Relaxed surfaces of BaCs4I5 (I4/m)

Miller indices refer to the conventional cell with roughly a = 12.1 Å, c = 7.4 Å. A slab's termination, or an adsorbate's site, needn't be the most stable one. Unless it was free, the lattice is the bulk crystal's, which may come from another functional.

A (001) slab (3 Ba, 12 Cs and 15 I atoms), relaxed in r2SCAN:
30
Lattice="12.0254 0 0 0 12.0254 0 0 0 23.9726" pbc="T T F"
I 8.736 1.16 8.09
Cs 4.908 2.334 8.123
I 1.16 3.289 8.09
Cs 9.691 4.908 8.123
Cs 2.334 7.118 8.123
I 10.866 8.736 8.09
Cs 7.118 9.691 8.123
I 3.289 10.866 8.09
Ba 0 0 8.517
I 6.013 6.013 8.472
I 0 0 11.986
Cs 8.373 1.109 11.986
I 4.851 2.682 11.986
Cs 1.109 3.653 11.986
I 9.343 4.851 11.986
Ba 6.013 6.013 11.986
I 2.682 7.175 11.986
Cs 10.916 8.373 11.986
I 7.175 9.343 11.986
Cs 3.653 10.916 11.986
Ba 0 0 15.455
I 6.013 6.013 15.501
Cs 4.908 2.334 15.85
Cs 9.691 4.908 15.85
Cs 2.334 7.118 15.85
Cs 7.118 9.691 15.85
I 8.736 1.16 15.882
I 1.16 3.289 15.882
I 10.866 8.736 15.882
I 3.289 10.866 15.882

A (101) slab (2 Ba, 8 Cs and 10 I atoms), relaxed in r2SCAN with the first 8 atoms held:
20
Lattice="9.3122 0 0 1.5476 9.1827 0 0 0 28.6303" pbc="T T F"
I 7.904 3.172 12.014
Cs 6.251 6.733 12.669
I 2.894 0.94 13.179
Cs 1.634 4.495 14.02
I 9.312 7.874 14.61
Cs 6.13 2.071 15.2
I 4.871 5.625 16.041
Cs 3.061 9.015 16.551
I 1.281 1.304 8.603
Cs 9.354 4.819 8.724
I 8.049 8.229 9.711
Cs 4.596 2.333 9.98
I 2.987 5.981 10.783
Ba 1.546 9.131 11.432
I 9.268 3.391 17.239
Ba 7.625 6.427 18.124
I 4.754 0.484 18.405
Cs 3.228 4.319 19.504
I 10.5 7.588 19.518
Cs 7.614 1.873 20.571

A (310) slab (3 Ba, 12 Cs and 15 I atoms), relaxed in r2SCAN:
30
Lattice="7.5926 0 0 3.7963 19.0139 0 0 0 24.5421" pbc="T T F"
I 7.593 7.249 8.309
Cs 7.593 11.272 8.33
I 3.796 11.449 8.282
Cs 3.796 7.57 8.373
Cs 3.796 15.316 8.427
Cs 3.796 0.017 8.455
I 7.593 0.321 8.462
I 3.796 3.789 8.529
Ba 7.593 3.796 8.754
I 7.593 15.149 8.777
I 7.593 3.848 12.213
Cs 7.593 7.715 12.195
Cs 3.796 11.419 12.169
I 7.593 11.682 12.198
Cs 3.796 3.693 12.348
I 3.796 7.561 12.33
I 3.796 15.211 12.271
Ba 7.593 15.211 12.271
I 7.593 18.74 12.344
Cs 3.796 19.003 12.373
Ba 3.796 7.612 15.788
I 7.593 15.273 15.766
I 7.593 7.619 16.013
I 3.796 11.087 16.08
Cs 7.593 11.392 16.088
Cs 3.796 15.106 16.115
Cs 3.796 0.136 16.212
Cs 7.593 3.839 16.169
I 3.796 4.159 16.233
I 3.796 18.973 16.26

A (110) slab (2 Ba, 8 Cs and 10 I atoms), relaxed in r2SCAN:
20
Lattice="7.5926 0 0 3.7963 8.5033 0 0 0 31.5872" pbc="T T F"
Cs 7.593 1.943 8.104
I 3.796 1.516 8.44
Cs 3.796 5.11 9.732
I 7.593 5.315 10.048
I 7.593 0.023 11.449
Ba 7.593 8.492 11.526
I 3.796 3.156 13.1
Cs 7.593 3.334 13.35
I 7.593 6.969 14.704
Cs 3.796 6.724 14.859
Cs 3.796 1.779 16.728
I 7.593 1.535 16.883
Cs 7.593 5.169 18.237
I 3.796 5.347 18.487
Ba 7.593 0.011 20.061
I 7.593 8.48 20.138
I 7.593 3.188 21.539
Cs 3.796 3.393 21.855
I 3.796 6.987 23.148
Cs 7.593 6.561 23.483
